Relaxed surfaces of Tl9HoTe6 (I4/m)

Miller indices refer to the conventional cell with roughly a = 9.0 Å, c = 13.5 Å. A slab's termination, or an adsorbate's site, needn't be the most stable one. Unless it was free, the lattice is the bulk crystal's, which may come from another functional.

A (001) slab (2 Ho, 12 Te and 18 Tl atoms), relaxed in r2SCAN+rVV10:
32
Lattice="8.8669 0 0 0 8.8669 0 0 0 28.0457" pbc="T T F"
Te 0 0 7.941
Tl 5.898 1.091 8.618
Tl 1.091 2.968 8.618
Tl 7.776 5.898 8.618
Tl 2.968 7.776 8.618
Tl 4.433 4.433 10.537
Te 2.824 1.341 10.828
Te 7.526 2.824 10.828
Te 1.341 6.043 10.828
Te 6.043 7.526 10.828
Ho 0 0 10.994
Tl 5.54 1.444 12.881
Tl 1.444 3.327 12.881
Tl 7.422 5.54 12.881
Tl 3.327 7.422 12.881
Te 4.433 4.433 13.947
Te 0 0 14.099
Tl 2.989 1.107 15.165
Tl 7.76 2.989 15.165
Tl 1.107 5.878 15.165
Tl 5.878 7.76 15.165
Ho 4.433 4.433 17.052
Te 5.774 1.609 17.218
Te 1.609 3.093 17.218
Te 7.258 5.774 17.218
Te 3.093 7.258 17.218
Tl 0 0 17.508
Tl 3.343 1.465 19.428
Tl 7.402 3.343 19.428
Tl 1.465 5.524 19.428
Tl 5.524 7.402 19.428
Te 4.433 4.433 20.105

A (110) slab (2 Ho, 12 Te and 18 Tl atoms), relaxed in r2SCAN+rVV10:
32
Lattice="9.08 0 0 -0.4211 9.0702 0 0 0 28.0303" pbc="T T F"
Te 3.56 3.729 8.133
Tl 6.751 3.842 8.058
Tl 3.524 6.922 8.058
Tl 3.954 0.933 9.58
Tl 0.748 3.993 9.58
Te 6.292 6.591 9.785
Tl 0.005 0.005 10.672
Te 6.533 2.374 10.971
Ho 4.317 4.523 11.016
Te 2.068 6.636 10.971
Te 2.252 2.359 11.945
Tl 8.05 5.438 12.192
Tl 5.058 8.293 12.192
Tl 8.491 2.428 13.831
Tl 2.031 8.594 13.831
Te 5.046 5.286 14.04
Te 7.942 8.319 13.991
Tl 4.919 2.107 14.199
Tl 1.877 5.011 14.199
Tl 7.93 5.312 15.838
Tl 4.939 8.168 15.838
Te 2.077 2.176 16.085
Ho 0.012 0.013 17.014
Te 6.877 2.161 17.059
Te 1.84 6.97 17.059
Tl 4.324 4.53 17.358
Te 6.696 7.014 18.245
Tl 3.581 0.542 18.451
Tl 0.375 3.603 18.451
Te 0.77 0.806 19.897
Tl 6.659 0.694 19.973
Tl 0.384 6.684 19.973

A (101) slab (4 Ho, 24 Te and 36 Tl atoms), relaxed in r2SCAN+rVV10:
64
Lattice="9.08 0 0 -0.4211 15.4762 0 0 0 30.328" pbc="T T F"
Tl 8.321 4.299 7.79
Tl 3.529 12.009 7.884
Tl 4.355 7.653 8.183
Te 2.022 5.45 9.149
Te 6.308 13.132 9.15
Tl 5.314 0.503 9.283
Tl 0.5 8.306 9.285
Te 6.864 6.368 9.79
Te 2.19 14.103 9.854
Tl 2.439 2.333 10.192
Te 8.367 2.325 10.334
Tl 6.839 10.2 10.265
Te 3.648 9.968 10.445
Tl 5.458 3.569 11.254
Tl 0.749 11.418 11.256
Tl 8.149 14.524 11.291
Ho 0.004 5.083 11.535
Ho 4.401 12.867 11.564
Tl 3.643 6.56 11.684
Te 0.729 7.964 12.532
Te 5.543 0.218 12.626
Tl 2.37 0.222 12.991
Tl 6.627 7.982 12.953
Te 2.227 3.843 13.207
Te 6.59 11.546 13.262
Tl 8.377 1.793 13.751
Tl 3.643 9.569 13.798
Te 7.021 4.698 13.854
Te 2.288 12.437 13.872
Tl 8.442 13.954 14.846
Tl 4.154 6.307 15.077
Tl 4.74 2.442 15.169
Tl 0.011 10.141 15.159
Tl 0.596 6.276 15.251
Tl 4.968 14.105 15.482
Te 2.463 0.146 16.456
Tl 1.107 3.014 16.53
Te 6.81 7.885 16.474
Tl 5.453 10.79 16.577
Te 7.241 1.037 17.066
Te 2.523 8.74 17.121
Tl 2.381 12.36 17.337
Tl 7.204 4.601 17.375
Te 8.288 12.365 17.702
Te 4.022 4.618 17.796
Tl 1.108 6.023 18.644
Ho 4.747 7.5 18.793
Ho -0.072 15.192 18.764
Tl 5.261 13.535 19.037
Tl 4.001 1.165 19.072
Tl 8.373 9.014 19.074
Te 1.103 2.615 19.883
Te 5.463 10.258 19.994
Tl 6.992 2.383 20.063
Tl 2.311 10.249 20.136
Te 6.967 6.215 20.538
Te 2.139 13.956 20.474
Tl 4.25 4.277 21.043
Tl 8.517 12.08 21.045
Te 2.728 7.133 21.179
Te 7.101 14.927 21.178
Tl 0.395 4.929 22.145
Tl 1.222 0.573 22.444
Tl 5.509 8.284 22.538

A (114) slab (4 Ho, 24 Te and 36 Tl atoms), relaxed in r2SCAN+rVV10:
64
Lattice="12.5397 0 0 6.2699 14.1556 0 0 0 30.7782" pbc="T T F"
Tl 11.386 4.261 7.764
Te 12.655 1.445 8.593
Tl 2.901 2.979 8.641
Te 13.666 5.461 9.696
Tl 9.682 0.82 9.778
Te 9.649 3.965 10.554
Tl 11.117 13.321 10.737
Tl 7.621 13.493 10.704
Tl 6.278 3.098 11.065
Ho 12.543 3.02 11.22
Te 12.464 10.46 11.32
Tl 11.328 6.715 11.382
Tl 15.415 11.831 11.46
Te 2.939 2.107 11.781
Tl 2.927 5.287 12.331
Te 11.449 0.386 12.541
Te 7.303 0.229 12.578
Tl 9.562 9.643 12.591
Tl 13.883 8.2 13.254
Tl 9.236 2.913 13.507
Tl 5.013 7.795 13.5
Te 9.576 12.669 13.707
Te 6.268 4.681 13.906
Te 12.529 4.71 13.852
Tl 6.292 11.493 13.997
Tl 9.249 6.376 14.113
Ho 12.522 11.798 14.058
Tl 4.96 1.472 14.354
Tl 1.276 1.034 14.561
Te 15.443 10.776 14.562
Te 11.479 9.072 15.186
Tl 15.893 13.829 15.253
Tl 2.917 3.914 15.526
Te 7.331 8.671 15.592
Tl 11.264 2.553 16.217
Te 3.367 6.967 16.216
Tl 7.58 2.115 16.425
Ho 6.288 5.945 16.72
Tl 9.561 11.367 16.665
Tl 12.518 6.25 16.781
Te 6.281 13.033 16.926
Te 12.542 13.062 16.872
Te 9.234 5.074 17.071
Tl 3.303 0.674 17.271
Tl 13.797 9.948 17.278
Tl 4.926 9.543 17.524
Te 13.63 3.202 18.237
Te 5.237 3.358 18.2
Tl 9.248 8.1 18.188
Tl 15.883 12.456 18.447
Te 9.601 1.48 18.998
Tl 3.395 5.912 19.318
Tl 7.481 11.028 19.396
Te 6.346 7.283 19.458
Ho 12.536 0.567 19.558
Tl 6.261 0.489 19.713
Tl 7.693 4.422 20.041
Tl 11.188 4.25 20.074
Te 9.16 13.778 20.224
Tl 2.858 2.768 21
Te 17.683 12.282 21.082
Tl 9.639 0.609 22.138
Te 12.424 2.142 22.185
Tl 7.424 13.482 23.014

A (100) slab (3 Ho, 18 Te and 27 Tl atoms), relaxed in r2SCAN+rVV10:
48
Lattice="8.8669 0 0 0 13.1355 0 0 0 30.5792" pbc="T T F"
Tl 0.976 4.264 7.996
Tl 0.976 8.871 7.996
Te 7.56 6.568 8.053
Te 2.681 6.568 9.486
Tl 5.702 4.504 9.554
Tl 5.702 8.632 9.554
Te 8.725 3.486 10.932
Ho 8.766 6.568 10.877
Te 8.725 9.65 10.932
Tl 0.089 0 10.991
Tl 2.963 4.419 11.933
Tl 2.963 8.717 11.933
Te 5.895 6.568 12.144
Tl 5.573 2.215 12.267
Tl 5.573 10.92 12.267
Te 3.099 0 12.428
Te 1.343 6.568 13.7
Te 7.27 0 13.921
Tl 1.319 2.137 14.008
Tl 7.554 4.524 14.02
Tl 7.554 8.611 14.02
Tl 1.319 10.999 14.008
Ho 4.433 0 15.29
Te 4.433 3.066 15.29
Tl 4.433 6.568 15.29
Te 4.433 10.069 15.29
Tl 7.548 2.137 16.571
Tl 1.313 4.524 16.559
Tl 1.313 8.611 16.559
Tl 7.548 10.999 16.571
Te 1.597 0 16.658
Te 7.524 6.568 16.879
Te 5.767 0 18.152
Tl 3.294 2.215 18.312
Tl 3.294 10.92 18.312
Te 2.972 6.568 18.435
Tl 5.904 4.419 18.646
Tl 5.904 8.717 18.646
Tl 8.778 0 19.589
Te 0.142 3.486 19.647
Te 0.142 9.65 19.647
Ho 0.101 6.568 19.702
Tl 3.165 4.504 21.025
Tl 3.165 8.632 21.025
Te 6.186 6.568 21.094
Te 1.307 6.568 22.527
Tl 7.89 4.264 22.583
Tl 7.89 8.871 22.583

A (112) slab (3 Ho, 18 Te and 27 Tl atoms), relaxed in r2SCAN+rVV10:
48
Lattice="9.08 0 0 0 12.5397 0 0 0 31.9635" pbc="T T F"
Tl 4.987 1.249 7.871
Tl 3.881 9.703 9.055
Te 6.615 11.416 9.344
Te 2.477 0.008 9.432
Tl 8.322 1.175 10.675
Te 5.518 2.93 10.673
Tl 2.314 3.001 10.873
Ho 4.736 0.017 11.487
Tl 4.916 6.241 11.618
Tl 7.203 9.637 11.933
Tl 1.149 11.188 12.178
Tl 0.961 7.603 12.319
Te 4.038 9.576 12.332
Tl 8.851 3.244 13.447
Te 2.654 1.122 13.593
Te 7.017 12.531 13.577
Tl 5.373 3.104 13.834
Te 2.511 5.23 13.842
Te 7.3 6.285 13.836
Tl 4.145 7.601 15.191
Te 1.16 9.191 15.246
Tl 4.06 11.273 15.197
Tl 7.079 9.458 15.458
Tl 0.421 0 15.982
Ho 0.421 6.27 15.982
Tl 2.844 3.082 16.506
Te 8.762 3.348 16.718
Tl 5.862 1.267 16.767
Tl 5.777 4.938 16.772
Te 2.622 6.254 18.128
Te 7.411 7.31 18.121
Tl 4.549 9.436 18.13
Te 2.906 0.009 18.387
Te 7.268 11.418 18.371
Tl 1.071 9.296 18.517
Te 5.884 2.964 19.632
Tl 8.961 4.936 19.644
Tl 8.774 1.352 19.786
Tl 2.719 2.903 20.031
Tl 5.007 6.298 20.346
Ho 5.186 12.522 20.476
Tl 7.608 9.539 21.091
Te 4.404 9.609 21.291
Tl 1.6 11.365 21.289
Te 7.445 12.532 22.531
Te 3.307 1.123 22.619
Tl 6.041 2.836 22.908
Tl 4.935 11.29 24.092

A (130) slab (4 Ho, 24 Te and 36 Tl atoms), relaxed in r2SCAN+rVV10:
64
Lattice="13.1355 0 0 6.5677 14.0198 0 0 0 30.6534" pbc="T T F"
Tl 4.314 8.492 8.136
Tl 8.821 8.492 8.136
Te 6.568 10.662 9.012
Te 6.568 6.397 9.059
Tl 2.252 2.726 10.777
Tl 10.884 2.726 10.777
Tl 8.637 11.912 11.016
Tl 17.634 11.912 11.016
Tl 4.353 5.419 11.126
Tl 8.783 5.419 11.126
Tl 13.135 8.302 11.177
Ho 6.568 8.556 11.251
Te 9.652 8.553 11.27
Te 16.618 8.553 11.27
Te 13.135 4.978 11.589
Te 13.135 0.656 11.814
Te 6.568 6.201 13.37
Te 6.568 10.851 13.459
Tl 10.899 11.063 13.536
Tl 15.372 11.063 13.536
Tl 11.024 6.225 13.689
Tl 15.247 6.225 13.689
Tl 6.568 2.647 13.817
Te 3.08 2.898 13.907
Te 10.056 2.898 13.907
Ho 13.135 2.872 13.953
Tl 8.718 13.683 14.113
Tl 17.553 13.683 14.113
Te 13.135 13.288 14.426
Te 13.135 8.901 14.477
Tl 4.541 8.651 14.642
Tl 8.595 8.651 14.642
Tl 4.541 5.368 16.012
Tl 8.595 5.368 16.012
Te 13.135 0.732 16.227
Te 13.135 5.119 16.176
Tl 4.418 0.337 16.541
Tl 8.718 0.337 16.541
Te 10.056 11.122 16.747
Ho 13.135 11.148 16.701
Te 16.215 11.122 16.747
Tl 6.568 11.373 16.837
Tl 11.024 7.794 16.965
Tl 15.247 7.794 16.965
Tl 2.236 2.957 17.118
Tl 10.899 2.957 17.118
Te 6.568 3.169 17.194
Te 6.568 7.819 17.283
Te 13.135 13.364 18.84
Te 13.135 9.042 19.065
Te 3.483 5.467 19.384
Ho 6.568 5.463 19.403
Te 9.652 5.467 19.384
Tl 13.135 5.718 19.477
Tl 4.353 8.601 19.527
Tl 8.783 8.601 19.527
Tl 4.498 2.108 19.638
Tl 8.637 2.108 19.638
Tl 10.884 11.294 19.876
Tl 15.387 11.294 19.876
Te 6.568 3.357 21.641
Te 6.568 7.622 21.594
Tl 4.314 5.528 22.517
Tl 8.821 5.528 22.517

A (310) slab (4 Ho, 24 Te and 36 Tl atoms), relaxed in r2SCAN+rVV10:
64
Lattice="13.1355 0 0 -6.5677 14.0198 0 0 0 29.9841" pbc="T T F"
Te 0 3.011 7.849
Tl 2.284 0.82 8.461
Tl 10.852 0.82 8.461
Tl -2.171 5.16 8.785
Tl 2.171 5.16 8.785
Te 6.568 13.714 10.43
Te 6.568 8.673 10.539
Ho 0 2.786 10.887
Te 3.084 2.841 10.892
Tl 6.568 2.769 10.863
Te 10.052 2.841 10.892
Te 0 5.929 11.118
Tl 4.267 6.522 11.153
Tl 8.868 6.522 11.153
Tl -4.502 10.92 11.379
Tl 4.502 10.92 11.379
Tl 2.163 0.222 12.834
Tl 10.973 0.222 12.834
Te 6.568 5.254 13.117
Te 6.568 0.372 13.193
Tl -2.063 5.07 13.397
Tl 2.063 5.07 13.397
Tl 0 8.504 13.544
Ho 6.568 8.366 13.618
Te -3.491 8.447 13.677
Te 3.491 8.447 13.677
Te 6.568 11.478 13.889
Tl -2.125 11.971 13.865
Tl 2.125 11.971 13.865
Te 0 2.29 14.046
Tl 4.47 2.591 14.158
Tl 8.665 2.591 14.158
Tl 4.47 5.821 15.826
Tl 8.665 5.821 15.826
Te 0 6.122 15.939
Tl -4.442 10.461 16.119
Tl 4.442 10.461 16.119
Te 0 10.954 16.095
Te -3.077 13.985 16.307
Te 3.077 13.985 16.307
Ho 6.568 0.046 16.367
Tl 6.568 13.928 16.44
Tl 2.063 3.342 16.587
Tl 11.072 3.342 16.587
Te 6.568 8.04 16.791
Te 6.568 3.158 16.867
Tl -2.163 8.19 17.15
Tl 2.163 8.19 17.15
Tl -2.065 11.512 18.605
Tl 2.065 11.512 18.605
Tl 4.267 1.89 18.831
Tl 8.868 1.89 18.831
Te 0 2.483 18.866
Ho 0 5.626 19.097
Te 3.084 5.571 19.092
Tl 6.568 5.643 19.121
Te 10.052 5.571 19.092
Te 0 13.759 19.445
Te 0 8.718 19.554
Tl 2.171 3.252 21.199
Tl 10.964 3.252 21.199
Tl -2.284 7.591 21.523
Tl 2.284 7.591 21.523
Te 0 5.4 22.135

A (103) slab (3 Ho, 18 Te and 27 Tl atoms), relaxed in r2SCAN+rVV10 with the first 25 atoms held:
48
Lattice="8.8669 0 0 -4.4335 14.8336 0 0 0 29.791" pbc="T T F"
Te 4.433 8.432 12.144
Te 1.317 0.356 12.23
Tl 5.681 5.054 12.259
Tl 1.247 10.072 12.407
Tl 0 13.766 12.933
Tl 3.186 2.627 13.458
Tl -1.247 7.645 13.606
Te 3.116 12.343 13.636
Te 0 4.267 13.721
Tl 7.513 0.984 14.269
Te -1.588 10.972 14.312
Tl 3.08 6.002 14.417
Ho 4.433 9.791 14.895
Tl -3.08 13.581 15.374
Tl 5.787 3.765 15.522
Te 1.588 8.61 15.479
Te 4.433 0.482 16.07
Te 5.75 7.24 16.155
Tl 1.247 11.938 16.185
Tl 1.247 2.122 16.333
Tl 0 5.816 16.858
Tl -1.247 9.51 17.384
Tl 3.186 14.528 17.532
Te 3.116 4.392 17.561
Te 4.433 11.15 17.647
Tl 1.05 4.458 7.622
Te 0.021 1.547 8.295
Tl 5.904 2.884 8.473
Tl 4.532 6.867 9.316
Tl 2.999 0.921 9.511
Te -1.338 5.446 9.671
Te 2.83 4.131 10.346
Tl 3.324 14.046 10.353
Ho -0.032 2.905 11.007
Te 6.02 1.698 11.533
Tl 1.152 6.577 11.538
Tl -3.28 11.463 11.587
Te 7.282 3.098 18.178
Tl 3.321 8.239 18.271
Tl -1.248 13.003 18.331
Ho 4.439 1.84 18.805
Te 1.591 0.687 19.339
Tl 5.535 5.532 19.483
Te 1.295 14.173 20.028
Tl 1.447 3.817 20.304
Tl 7.44 1.753 21.24
Te 4.443 3.242 21.48
Tl 3.371 0.279 22.076

A (211) slab (3 Ho, 18 Te and 27 Tl atoms), relaxed in r2SCAN+rVV10 with the first 21 atoms held:
48
Lattice="9.08 0 0 -3.9083 14.9805 0 0 0 29.1966" pbc="T T F"
Tl 5.34 2.87 12.342
Tl 4.751 6.743 12.7
Tl 4.543 14.089 12.717
Tl 1.05 14.378 12.684
Tl 4.162 10.616 13.059
Tl -0.693 5.512 13.559
Te -1.799 8.937 13.711
Te 8.334 2.102 13.803
Tl 2.418 1.751 13.934
Te -1.611 13.248 14.508
Ho 0.421 10.862 14.598
Te 2.454 8.476 14.689
Tl 2.332 4.992 15.262
Te 5.497 4.641 15.394
Te 2.641 12.786 15.485
Tl 5.443 1.231 15.637
Tl 5.761 11.107 16.138
Tl 0 0 16.496
Tl -0.208 7.346 16.513
Tl 5.38 7.635 16.48
Tl -0.589 3.873 16.855
Te 0.76 2.981 7.879
Tl 6.636 3.213 7.912
Tl -3.532 14.78 8.167
Tl 0.75 5.953 9.111
Tl 0.58 13.601 9.123
Tl 3.568 2.767 9.342
Te 6.875 0.642 9.933
Te 7.098 4.984 10.626
Te 2.145 0.253 10.846
Ho 0.019 2.618 10.829
Te 1.246 11.387 11.55
Tl -1.952 11.708 11.61
Te 2.225 4.581 11.677
Tl 0.743 8.164 11.844
Te 2.525 2.144 17.403
Tl 0.126 13.526 17.383
Te -0.403 10.361 17.519
Tl 2.728 9.875 17.707
Te 2.64 6.45 18.222
Ho 4.748 4.141 18.357
Te 6.737 1.699 18.496
Te 6.974 6.041 19.14
Tl 1.182 4.06 19.793
Tl 3.968 0.8 20.031
Tl 4.435 6.953 20.899
Tl 7.195 3.564 21.206
Te 3.975 3.74 21.274

A (121) slab (3 Ho, 18 Te and 27 Tl atoms), relaxed in r2SCAN+rVV10 with the first 27 atoms held:
48
Lattice="9.08 0 0 3.9083 14.9805 0 0 0 30.7655" pbc="T T F"
Tl 3.74 3.954 12.4
Te 2.22 0.7 12.474
Tl 6.748 7.554 12.684
Te 3.583 7.425 13.037
Te 7.047 1.143 13.459
Te 6.362 10.848 13.51
Tl 8.659 13.486 13.485
Te 9.826 4.566 13.933
Tl 6.662 4.438 14.286
Te 11.19 11.292 14.496
Tl 9.669 8.037 14.569
Tl 5.022 13.339 14.979
Tl 4.121 1.958 15.262
Ho 4.329 9.367 15.383
Tl 0.629 1.795 15.503
Tl 3.636 5.395 15.787
Tl 8.07 10.697 16.196
Te 6.549 7.442 16.27
Tl 11.077 14.297 16.48
Te 7.912 14.168 16.833
Te 6.783 2.611 17.306
Tl 9.08 5.248 17.281
Te 2.297 7.886 17.256
Te 5.076 11.309 17.729
Tl 10.991 11.181 18.082
Te 2.531 3.054 18.292
Tl 4.918 14.78 18.365
Tl 8.333 3.734 7.952
Tl 2.464 0.858 9.241
Te 8.334 0.838 9.281
Te 2.034 4.103 9.697
Tl 4.302 6.535 9.869
Tl 5.539 1.597 10.617
Te 6.84 4.634 10.682
Tl 9.72 6.537 11.293
Ho 9.093 2.629 11.638
Tl 3.609 10.463 11.786
Tl 12.597 13.84 11.853
Tl 5.13 4.899 18.947
Tl 5.054 8.341 19.013
Ho 4.749 1.098 19.186
Tl 7.943 12.223 19.58
Te 10.868 14.109 19.948
Tl 8.317 2.09 20.197
Te 6.622 14.698 21.023
Te 5.545 2.985 21.463
Tl 2.33 2.895 21.561
Tl 9.429 14.968 22.716

A (301) slab (4 Ho, 24 Te and 36 Tl atoms), relaxed in r2SCAN+rVV10 with the first 37 atoms held:
64
Lattice="8.8669 0 0 -4.4335 20.1958 0 0 0 31.1324" pbc="T T F"
Tl -3.186 17.465 12.341
Te 6.021 6.118 12.526
Tl 0 12.815 12.683
Te 2.846 19.512 12.84
Tl 3.186 8.166 13.024
Tl 1.247 1.379 13.266
Tl 5.787 10.486 13.437
Te 0 16.228 13.451
Tl 7.513 3.653 13.887
Te 1.317 5.783 14.017
Ho 0 19.223 14.124
Te 3.116 12.466 14.232
Tl -3.08 14.596 14.362
Te 4.433 2.021 14.798
Tl -1.354 7.763 14.812
Tl 3.186 16.87 14.983
Tl 1.247 10.084 15.225
Te -2.846 18.933 15.409
Tl 4.433 5.434 15.566
Te -1.588 12.131 15.723
Tl 7.62 0.785 15.908
Tl 1.247 14.194 16.15
Tl 1.354 3.105 16.321
Te 4.433 8.848 16.334
Tl -1.354 16.468 16.77
Te 1.317 18.598 16.901
Ho 4.433 11.842 17.008
Te 7.55 5.086 17.115
Tl 1.354 7.216 17.246
Tl 3.08 0.383 17.695
Te 4.433 14.836 17.682
Tl -1.247 9.489 17.866
Tl 5.681 2.703 18.108
Te 1.588 11.553 18.293
Tl 4.433 18.249 18.45
Te 2.846 4.75 18.607
Tl -1.247 13.6 18.791
Tl 1.1 4.832 7.93
Te -1.226 7.003 8.515
Tl 1.078 9.27 8.93
Tl 5.733 4.697 9.536
Te 2.766 6.71 9.934
Tl 0.035 0.25 10.024
Tl 5.742 8.674 10.408
Te -0.07 3.376 10.6
Tl 1.114 17.612 10.819
Ho 0.003 6.458 11.279
Te -1.306 19.82 11.304
Tl 5.537 1.826 11.681
Tl 3.02 4.104 11.888
Te -0.049 9.432 11.941
Te 0.053 1.404 19.07
Tl 5.832 6.801 19.309
Tl 3.234 9.126 19.515
Te 5.736 11.259 19.731
Ho -0.003 4.422 19.858
Tl 3.333 13.36 20.336
Te 0.068 7.408 20.461
Tl 3.175 2.198 20.723
Te 6.083 4.089 21.151
Tl 2.998 6.215 21.599
Tl 7.784 1.531 22.112
Te 1.218 3.765 22.593
Tl -1.09 6.036 23.13

A (213) slab (4 Ho, 24 Te and 36 Tl atoms), relaxed in r2SCAN+rVV10 with the first 33 atoms held:
64
Lattice="9.08 0 0 4.3294 19.3486 0 0 0 30.893" pbc="T T F"
Tl 4.751 5.032 12.507
Te 11.3 17.789 13.098
Tl 8.491 12.59 13.437
Te 7.047 18.837 13.361
Tl 10.194 6.114 13.548
Tl 7.169 7.885 13.728
Tl 8.872 1.409 13.838
Te 5.497 14.172 13.907
Te 4.004 8.083 14.047
Ho 4.751 11.127 13.977
Tl 5.38 1.497 14.115
Tl 11.412 14.369 14.226
Tl 8.387 16.141 14.405
Tl 10.09 9.665 14.516
Te 2.454 3.417 14.593
Te 7.281 4.466 14.856
Tl 4.751 17.223 15.447
Te 6.97 10.631 16.037
Te 2.718 11.679 16.3
Tl 4.162 5.432 16.377
Tl 10.194 18.304 16.488
Tl 2.84 0.727 16.667
Te 10.248 7.014 16.846
Tl 8.872 13.599 16.778
Ho 9.501 3.969 16.916
Te 8.755 0.925 16.986
Tl 5.38 13.688 17.055
Tl 7.083 7.211 17.166
Tl 4.058 8.983 17.345
Tl 5.761 2.506 17.456
Te 11.534 15.608 17.532
Te 7.281 16.656 17.795
Tl 9.501 10.064 18.386
Tl 4.981 1.017 7.845
Tl 8.237 16.145 7.977
Te 10.971 17.716 8.714
Te 6.807 18.776 9.058
Tl 9.088 12.166 9.878
Tl 8.312 0.297 10.577
Tl 5.239 13.256 10.729
Tl 11.544 15.39 10.822
Tl 3.95 8.943 10.899
Te 5.5 1.995 10.955
Ho 9.072 18.327 11.046
Te 8.373 15.16 11.112
Tl 2.286 1.987 11.226
Tl 5.482 16.812 11.411
Te 6.734 10.522 11.642
Te 11.61 11.621 11.888
Te 2.641 3.43 18.885
Te 7.512 4.62 19.147
Tl 4.023 17.69 19.515
Tl 11.958 13.126 19.728
Te 10.216 19.217 19.709
Ho 9.516 16.167 19.84
Te 8.738 13.087 19.874
Tl 10.318 6.023 20.007
Tl 7.08 19.186 20.094
Tl 8.944 1.958 20.169
Tl 5.929 14.832 20.313
Te 11.771 15.622 21.826
Te 7.603 16.731 22.161
Tl 10.356 18.335 22.853
Tl 9.232 14.074 23.017
